Relaxed structures: Pm-3m YbPd(111) on I4/mcm CuAl2(110)

1 cell of YbPd(111) on 1 of CuAl2(110), with [1-10] along [001]; the film is strained by +2.0% and −0.1% in the plane and −0.7% along its normal. The learned potential PET-MAD placed the film on the substrate, for up to three pairs of terminations. DFT then relaxed up to 6 Å on each side of the interface, with the rest of the substrate held and the rest of the film rigid, and the same atoms of each slab alone.

The interface (12 Al, 6 Cu, 6 Pd and 6 Yb atoms), relaxed in r2SCAN+rVV10:
30
Lattice="4.7912 0 0 2.3956 4.2355 0 0 0 38.4" pbc="T T F"
Al 4.783 0.748 7.437
Al 4.786 3.497 7.435
Al 2.391 2.121 8.686
Cu 1.195 0.005 9.572
Cu 3.589 0.005 9.574
Al 4.786 2.123 10.275
Al 2.392 0.781 11.67
Al 2.393 3.469 11.668
Al 4.791 2.118 12.995
Cu 3.59 4.224 13.758
Cu 5.992 4.229 13.765
Al 2.393 2.105 14.547
Al 4.801 3.423 15.849
Al 4.79 0.727 15.889
Al 2.396 1.978 17.265
Cu 3.603 4.122 17.927
Cu 5.989 4.12 17.928
Al 4.793 1.922 18.956
Pd 2.402 2.844 19.805
Yb 2.396 0.254 20.648
Pd 4.794 1.726 21.581
Yb 2.403 3.154 22.713
Pd 2.41 0.354 23.668
Yb 4.808 1.764 24.684
Pd 2.41 3.175 25.68
Yb 2.413 0.357 26.642
Pd 4.807 1.771 27.773
Yb 2.413 3.187 28.695
Pd 2.411 0.375 29.623
Yb 4.807 1.772 30.849

The strained slab of Pm-3m YbPd(111) alone (6 Pd and 6 Yb atoms), relaxed in r2SCAN+rVV10:
12
Lattice="4.7912 0 0 2.3956 4.2355 0 0 0 24" pbc="T T F"
Pd 2.434 2.986 6.638
Yb 2.431 0.209 7.053
Pd 4.831 1.642 8.176
Yb 2.429 3.07 9.305
Pd 2.429 0.259 10.176
Yb 4.826 1.671 11.233
Pd 2.425 3.085 12.246
Yb 2.428 0.267 13.209
Pd 4.822 1.681 14.339
Yb 2.428 3.097 15.261
Pd 2.426 0.285 16.189
Yb 4.822 1.682 17.415

The interface (12 Al, 6 Cu, 6 Pd and 6 Yb atoms), relaxed in r2SCAN+rVV10:
30
Lattice="4.7912 0 0 2.3956 4.2355 0 0 0 38.4" pbc="T T F"
Al 4.788 2.121 7.409
Cu 1.197 0.002 7.847
Cu 3.594 0 7.844
Al 2.395 2.119 8.557
Al 4.79 0.754 9.95
Al 4.79 3.489 9.949
Al 2.396 2.118 11.283
Cu 1.198 0 12.035
Cu 3.593 0 12.035
Al 4.791 2.118 12.805
Al 2.4 0.718 14.182
Al 2.394 3.481 14.174
Al 4.788 2.08 15.34
Cu 3.59 4.205 16.418
Cu 5.991 4.203 16.41
Al 2.395 2.088 16.673
Al 4.785 2.294 17.96
Pd 2.396 0.791 18.827
Al 2.394 3.69 19.114
Yb 4.777 2.2 20.806
Pd 2.381 3.62 21.72
Yb 2.381 0.782 22.749
Pd 4.782 2.192 23.745
Yb 2.387 3.601 24.749
Pd 2.383 0.77 25.733
Yb 4.782 2.187 26.695
Pd 2.385 3.601 27.825
Yb 2.386 0.781 28.748
Pd 4.78 2.205 29.676
Yb 2.385 3.602 30.901

The interface (12 Al, 6 Cu, 6 Pd and 6 Yb atoms), relaxed in r2SCAN+rVV10:
30
Lattice="4.7912 0 0 2.3956 4.2355 0 0 0 38.4" pbc="T T F"
Al 4.788 2.121 7.527
Cu 1.197 0.002 7.965
Cu 3.594 0 7.962
Al 2.395 2.119 8.675
Al 4.79 0.754 10.068
Al 4.79 3.489 10.066
Al 2.396 2.118 11.401
Cu 1.198 0 12.153
Cu 3.593 0 12.153
Al 4.791 2.118 12.923
Al 2.389 0.791 14.249
Al 2.392 3.483 14.261
Al 4.782 2.162 15.599
Cu 1.187 0.04 16.383
Cu 3.586 0.043 16.383
Al 2.382 2.16 17.095
Al 4.782 0.903 18.496
Al 4.792 3.668 18.589
Yb 2.392 2.317 20.142
Pd 4.79 3.752 21.15
Yb 4.789 0.916 22.137
Pd 2.393 2.333 23.122
Yb 4.788 3.741 24.165
Pd 4.784 0.916 25.105
Yb 2.381 2.322 26.155
Pd 4.775 3.729 27.179
Yb 4.778 0.921 28.082
Pd 2.381 2.35 29.269
Yb 4.783 3.795 30.427
Pd 4.784 1.031 30.744

The strained slab of Pm-3m YbPd(111) alone (6 Pd and 6 Yb atoms), relaxed in r2SCAN+rVV10:
12
Lattice="4.7912 0 0 2.3956 4.2355 0 0 0 24" pbc="T T F"
Yb 2.395 2.365 6.766
Pd 4.794 3.767 7.892
Yb 4.795 0.952 8.836
Pd 2.4 2.365 9.756
Yb 4.796 3.779 10.831
Pd 4.792 0.957 11.777
Yb 2.394 2.37 12.818
Pd 4.789 3.777 13.842
Yb 4.791 0.969 14.745
Pd 2.395 2.398 15.932
Yb 4.796 3.843 17.09
Pd 4.798 1.079 17.407
